Relaxed surfaces of Ho4Sb3 (I-43d)

Miller indices refer to the conventional cell with roughly a = 9.0 Å. A slab's termination, or an adsorbate's site, needn't be the most stable one. Unless it was free, the lattice is the bulk crystal's, which may come from another functional.

A (100) slab (24 Ho and 18 Sb atoms), relaxed in r2SCAN+rVV10 with the first 17 atoms held:
42
Lattice="9.0694 0 0 0 9.0694 0 0 0 28.4662" pbc="T T F"
Ho 0.656 0.656 11.727
Ho 8.414 3.879 11.727
Sb 0 6.802 12.205
Ho 2.923 6.146 12.683
Ho 6.146 7.458 12.683
Sb 3.401 0 13.338
Sb 5.668 4.535 13.338
Ho 6.146 1.612 13.994
Ho 2.923 2.923 13.994
Sb 0 2.267 14.472
Ho 8.414 5.191 14.95
Ho 0.656 8.414 14.95
Sb 2.267 5.668 15.606
Sb 6.802 7.936 15.606
Ho 5.191 5.191 16.262
Ho 3.879 8.414 16.262
Sb 4.535 2.267 16.739
Sb 4.535 2.267 7.708
Ho 7.358 1.775 8.299
Ho 1.711 2.76 8.299
Sb 8.25 4.588 8.629
Sb 0.819 9.016 8.629
Ho 1.635 6.234 9.573
Ho 7.435 7.37 9.573
Sb 4.535 6.802 9.972
Ho 3.873 0.585 10.254
Ho 5.196 3.949 10.254
Sb 6.773 1.161 11.107
Sb 2.296 3.373 11.107
Ho 7.495 1.602 17.302
Ho 1.574 2.933 17.302
Sb 7.945 4.594 17.821
Sb 1.125 9.01 17.821
Ho 1.687 6.1 18.628
Ho 7.382 7.504 18.628
Sb 4.535 6.802 19.012
Ho 3.932 0.64 19.367
Ho 5.137 3.894 19.367
Sb 6.705 1.358 20.358
Sb 2.364 3.177 20.358
Ho 0.504 0.693 20.521
Ho 8.565 3.842 20.521

A (100) slab (48 Ho and 36 Sb atoms), relaxed in r2SCAN+rVV10 with the first 30 atoms held:
84
Lattice="9.0694 0 0 0 18.1387 0 0 0 28.944" pbc="T T F"
Sb 6.802 0 12.205
Sb 6.802 9.069 12.205
Ho 7.458 2.923 12.683
Ho 6.146 6.146 12.683
Ho 7.458 11.993 12.683
Ho 6.146 15.216 12.683
Sb 4.535 3.401 13.338
Sb 0 5.668 13.338
Sb 4.535 12.47 13.338
Sb 0 14.738 13.338
Ho 1.612 2.923 13.994
Ho 2.923 6.146 13.994
Ho 1.612 11.993 13.994
Ho 2.923 15.216 13.994
Sb 2.267 0 14.472
Sb 2.267 9.069 14.472
Ho 5.191 0.656 14.95
Ho 8.414 8.414 14.95
Ho 5.191 9.725 14.95
Ho 8.414 17.483 14.95
Sb 7.936 2.267 15.606
Sb 5.668 6.802 15.606
Sb 7.936 11.337 15.606
Sb 5.668 15.871 15.606
Ho 5.191 3.879 16.262
Ho 8.414 5.191 16.262
Ho 5.191 12.948 16.262
Ho 8.414 14.26 16.262
Sb 2.267 4.535 16.739
Sb 2.267 13.604 16.739
Sb 2.269 13.602 7.725
Ho 1.807 10.747 8.303
Ho 2.728 16.459 8.301
Ho 1.719 1.774 8.377
Ho 2.809 7.297 8.378
Sb 4.549 0.887 8.573
Sb 9.049 8.184 8.571
Sb 4.603 9.847 8.607
Sb 9.002 17.359 8.608
Ho 7.341 1.642 9.568
Ho 6.263 7.425 9.569
Ho 7.395 10.683 9.559
Ho 6.203 16.529 9.559
Sb 6.801 4.532 9.935
Sb 6.803 13.607 9.955
Ho 3.941 3.866 10.291
Ho 0.59 5.202 10.295
Ho 3.95 12.947 10.26
Ho 0.59 14.259 10.257
Sb 1.14 2.303 11.141
Sb 3.399 6.764 11.139
Sb 1.147 11.347 11.101
Sb 3.382 15.861 11.101
Ho 3.866 0.711 11.668
Ho 0.669 8.362 11.661
Ho 3.868 9.734 11.672
Ho 0.663 17.468 11.677
Ho 1.6 1.58 17.291
Ho 2.948 7.466 17.259
Ho 1.58 10.676 17.266
Ho 2.941 16.556 17.3
Sb 4.586 1.131 17.821
Sb 9.041 7.963 17.839
Sb 4.559 10.177 17.838
Sb 9.022 17.006 17.819
Ho 7.507 1.661 18.617
Ho 6.099 16.48 18.618
Ho 6.151 7.366 18.706
Ho 7.452 10.774 18.708
Sb 6.783 4.504 18.995
Sb 6.82 13.636 18.993
Ho 3.869 3.967 19.38
Ho 0.611 5.135 19.361
Ho 3.921 13.008 19.362
Ho 0.665 14.169 19.38
Sb 1.363 2.361 20.349
Sb 3.085 6.745 20.344
Sb 1.45 11.396 20.35
Sb 3.167 15.776 20.358
Ho 3.854 0.502 20.526
Ho 0.676 17.635 20.525
Ho 0.557 8.586 20.646
Ho 3.979 9.555 20.645
Sb 6.802 9.067 21.241

A (310) slab (32 Ho and 24 Sb atoms), relaxed in r2SCAN+rVV10 with the first 24 atoms held:
56
Lattice="9.0694 0 0 -4.5347 14.3399 0 0 0 26.0387" pbc="T T F"
Ho 3.879 6.755 10.784
Ho 1.612 13.925 10.784
Sb 1.134 5.019 10.896
Ho 3.879 3.283 11.009
Ho -2.923 10.453 11.009
Ho 0.656 8 11.199
Sb 6.802 2.509 11.255
Sb 4.535 13.264 11.255
Ho -1.612 13.51 12.028
Sb 3.401 9.321 12.33
Ho -1.612 5.132 12.633
Sb 2.267 1.792 13.406
Sb 4.535 5.377 13.406
Ho 0.656 10.642 13.462
Ho 8.414 1.019 13.652
Ho 6.146 8.189 13.652
Sb 1.134 13.623 13.764
Ho 1.612 4.717 13.877
Ho 3.879 11.887 13.877
Ho 5.191 2.264 14.067
Sb 0 7.528 14.123
Sb -2.267 11.113 14.123
Ho 2.923 7.774 14.896
Sb -1.134 3.585 15.198
Sb -0.119 2.673 7.621
Sb 2.154 13.228 7.666
Ho 5.159 7.849 7.929
Sb -3.207 10.848 7.874
Ho 1.811 5.05 8.046
Ho 6.105 1.856 8.205
Sb 4.711 4.707 8.237
Ho -0.641 12.532 8.179
Sb 2.179 8.057 8.311
Ho -0.708 8.958 8.263
Ho -4.098 13.863 8.306
Ho -1.52 5.011 9.124
Sb 3.264 0.796 9.358
Ho 2.94 10.756 9.472
Ho 0.613 2.056 10.595
Sb -2.276 7.551 10.594
Sb 0.051 11.055 10.588
Ho -1.69 13.742 15.524
Ho 5.111 4.886 16.317
Sb 2.468 10.407 16.286
Ho 1.639 2.543 16.438
Ho -0.496 9.576 16.506
Sb 4.465 14.141 16.517
Ho -0.586 6.117 16.723
Ho 1.515 13.203 16.723
Sb 5.814 7.915 16.894
Ho 5.382 11.087 16.958
Sb 4.504 1.691 17.079
Sb 2.283 5.401 17.1
Ho 7.342 2.138 17.621
Sb -1.041 12.095 18.002
Ho 2.98 8.081 18.096

A (211) slab (24 Ho and 18 Sb atoms), relaxed in r2SCAN+rVV10 with the first 18 atoms held:
42
Lattice="7.8543 0 0 0 12.826 0 0 0 26.2028" pbc="T T F"
Ho 3.549 0 11.128
Ho 7.476 6.413 11.128
Ho 4.858 8.692 11.373
Ho 0.93 10.547 11.373
Ho 2.445 3.207 11.908
Ho 6.372 3.207 11.908
Sb 0.655 0.802 12.371
Sb 4.582 5.611 12.371
Ho 2.239 7.34 13.224
Ho 6.167 11.899 13.224
Sb 7.2 8.818 13.296
Sb 3.273 10.421 13.296
Sb 4.582 1.603 13.759
Sb 0.655 4.81 13.759
Ho 2.239 0 14.83
Ho 6.167 6.413 14.83
Ho 7.476 2.279 15.075
Ho 3.549 4.134 15.075
Ho 2.296 2.123 7.939
Ho 6.223 4.29 7.939
Ho 7.724 9.514 8.414
Ho 3.797 9.725 8.414
Sb 5.754 7.26 8.498
Sb 1.827 11.979 8.498
Ho 7.417 0.909 9.589
Sb 4.627 2.435 9.621
Sb 0.7 3.978 9.621
Ho 3.49 5.504 9.589
Sb 1.962 8.044 10.062
Sb 5.889 11.195 10.062
Ho 1.123 9.589 15.794
Ho 5.051 9.65 15.794
Sb 3.155 7.191 16.041
Sb 7.082 12.048 16.041
Ho 4.741 0.999 16.855
Ho 0.814 5.414 16.855
Sb 2.051 2.569 17.12
Sb 5.978 3.844 17.12
Sb 7.101 7.99 17.531
Sb 3.174 11.249 17.531
Ho 0.958 0.134 18.121
Ho 4.885 6.279 18.121

A (110) slab (16 Ho and 12 Sb atoms), relaxed in r2SCAN+rVV10 with the first 11 atoms held:
28
Lattice="7.8543 0 0 -2.6181 7.4051 0 0 0 27.4902" pbc="T T F"
Ho 6.167 3.167 11.552
Sb 0.655 5.091 11.678
Ho 1.136 0 12.48
Ho 5.063 0 12.48
Sb 4.582 5.091 13.281
Ho 2.239 3.167 13.407
Sb -0.655 1.851 14.083
Ho -0.379 5.018 14.759
Sb 3.273 0.463 14.885
Ho 4.858 2.922 15.686
Ho 3.549 6.625 15.686
Sb 1.838 5.692 7.71
Ho 4.971 1.16 8.459
Sb 5.866 3.994 8.452
Ho 0.831 3.106 9.138
Ho -0.559 6.504 9.266
Sb 7.265 0.512 10.121
Ho 3.579 5.063 10.073
Sb 3.182 1.827 10.777
Sb 1.939 4.181 16.521
Ho 0.954 1.321 16.588
Sb -1.943 5.51 17.271
Ho 0.895 6.896 18.017
Sb 5.855 1.395 18.084
Ho -0.135 3.637 18.867
Ho 3.761 3.615 18.872
Ho 4.895 6.911 19.636
Sb 1.858 1.444 19.737

A (411) slab (40 Ho and 30 Sb atoms), relaxed in r2SCAN+rVV10 with the first 24 atoms held:
70
Lattice="12.826 0 0 -6.413 13.604 0 0 0 25.887" pbc="T T F"
Sb 4.81 10.959 10.96
Sb -2.405 8.314 11.228
Ho 6.413 13.504 11.353
Ho 3.207 1.174 11.804
Sb 0.802 3.023 11.762
Ho -0.927 5.509 11.945
Ho 2.279 12.311 11.945
Sb 1.603 7.18 12.029
Sb 8.818 4.535 12.296
Ho 0 9.725 12.422
Sb -0.802 12.848 12.831
Ho -3.207 10.999 12.873
Ho 7.34 1.73 13.014
Ho 4.134 8.532 13.014
Sb 4.81 3.401 13.098
Sb 10.421 0.756 13.365
Ho 6.413 5.946 13.491
Ho -3.207 7.221 13.942
Sb 7.215 9.069 13.9
Ho 2.279 4.753 14.083
Ho 5.486 11.555 14.083
Sb -4.81 13.226 14.167
Sb 2.405 10.581 14.434
Ho 0 2.167 14.56
Sb 7.655 8.488 7.828
Ho 2.367 0.146 7.92
Sb 2.519 6.176 7.935
Ho 5.576 6.13 7.959
Ho 6.401 11.218 8.25
Sb 12.183 0.665 8.379
Ho -2.58 9.985 8.729
Ho 3.211 12.442 8.725
Ho 0.906 3.397 8.756
Sb -1.658 4.873 8.816
Sb 3.981 2.389 8.973
Ho 0.064 7.321 9.243
Sb 0.642 10.439 9.267
Ho 3.294 8.746 9.526
Ho 8.754 6.27 9.727
Ho -0.951 13.054 9.815
Sb 8 1.03 9.911
Ho 6.44 3.603 10.314
Sb -4.04 12.042 10.263
Ho 10.496 2.466 10.637
Ho 3.179 4.963 10.746
Sb 5.601 6.741 10.78
Ho 7.289 9.217 10.934
Sb -0.843 5.314 14.914
Ho 0.983 7.764 15.129
Sb -1.57 9.443 15.078
Ho 4.139 0.987 15.183
Ho 9.553 3.412 15.27
Sb 4.021 6.828 15.405
Ho -0.094 11.947 15.776
Sb 7.194 1.362 16.11
Ho 5.666 4.018 16.123
Ho -4.106 10.695 16.202
Ho 3.359 13.308 16.184
Sb 8.132 5.75 16.44
Ho 6.394 8.144 16.657
Sb 2.672 3.141 16.776
Ho -2.12 7.287 17.144
Ho 3.198 9.501 17.141
Sb 5.75 11.231 17.219
Ho 1.108 0.223 17.276
Sb 11.391 1.938 17.369
Ho 0.128 4.47 17.51
Sb -2.473 12.743 17.584
Ho 3.274 5.941 18.042
Sb 0.786 7.508 18.217

A (321) slab (40 Ho and 30 Sb atoms), relaxed in r2SCAN+rVV10 with the first 24 atoms held:
70
Lattice="7.8543 0 0 -2.6181 19.5921 0 0 0 26.9962" pbc="T T F"
Sb 0.655 1.924 11.306
Ho 3.549 3.389 11.514
Ho 2.239 13.185 11.514
Sb 1.964 9.971 11.912
Ho -1.688 15.006 11.864
Ho 0.93 17.291 12.055
Sb 1.964 5.773 12.518
Sb 5.891 8.921 13.124
Ho -0.379 11.508 13.076
Ho -0.379 3.996 13.266
Ho 2.445 0.7 13.427
Ho 6.372 0.7 13.427
Sb 4.582 12.945 13.427
Sb -1.964 17.843 13.427
Sb 0.655 14.519 13.73
Ho 4.858 6.188 13.938
Ho 3.549 15.984 13.938
Sb 4.582 2.974 14.336
Ho 0.93 8.009 14.288
Ho 3.549 10.293 14.478
Sb 1.964 18.368 14.942
Sb 0.655 1.924 15.548
Ho 2.239 4.511 15.5
Ho -0.379 16.591 15.69
Sb 4.697 19.512 7.741
Sb 3.417 3.284 8.232
Ho 4.604 6.043 8.287
Sb 3.138 12.327 8.508
Ho 2.279 18.004 8.512
Sb 1.854 7.375 8.609
Ho 5.021 14.697 8.635
Ho 1.254 14.678 8.694
Sb 5.841 8.819 8.856
Ho 2.122 0.719 9.009
Ho 0.927 10.335 9.1
Ho 6.097 2.205 9.287
Sb -0.598 16.96 9.311
Ho 1.055 4.657 9.611
Sb -0.687 12.8 10.042
Ho 4.853 10.994 10.661
Sb 3.287 15.935 10.709
Ho 4.959 18.463 10.684
Sb 5.958 5.124 10.859
Sb 4.536 0.32 11.004
Ho -0.219 7.66 11
Ho 3.761 7.668 11.05
Sb -0.694 5.952 15.827
Sb 0.583 10.851 15.833
Ho 2.412 13.261 15.846
Ho -1.53 13.352 15.89
Sb 3.248 7.448 16.256
Ho 6.142 8.948 16.368
Ho 4.896 18.776 16.361
Ho 3.57 1.008 16.733
Sb 4.476 15.635 16.756
Ho 6.14 3.285 16.928
Sb 4.532 11.365 17.343
Ho 2.155 9.622 18.006
Ho 2.176 17.335 18.013
Sb 0.712 14.506 18.059
Ho 1.013 6.059 18.261
Ho 5.183 6.278 18.289
Sb 3.267 3.832 18.396
Sb -0.605 18.587 18.387
Sb 5.957 0.608 18.568
Ho 0.861 1.89 18.659
Ho -0.557 11.68 18.683
Ho 3.569 13.678 18.993
Ho -1.664 15.9 19.113
Sb -0.502 8.525 19.21
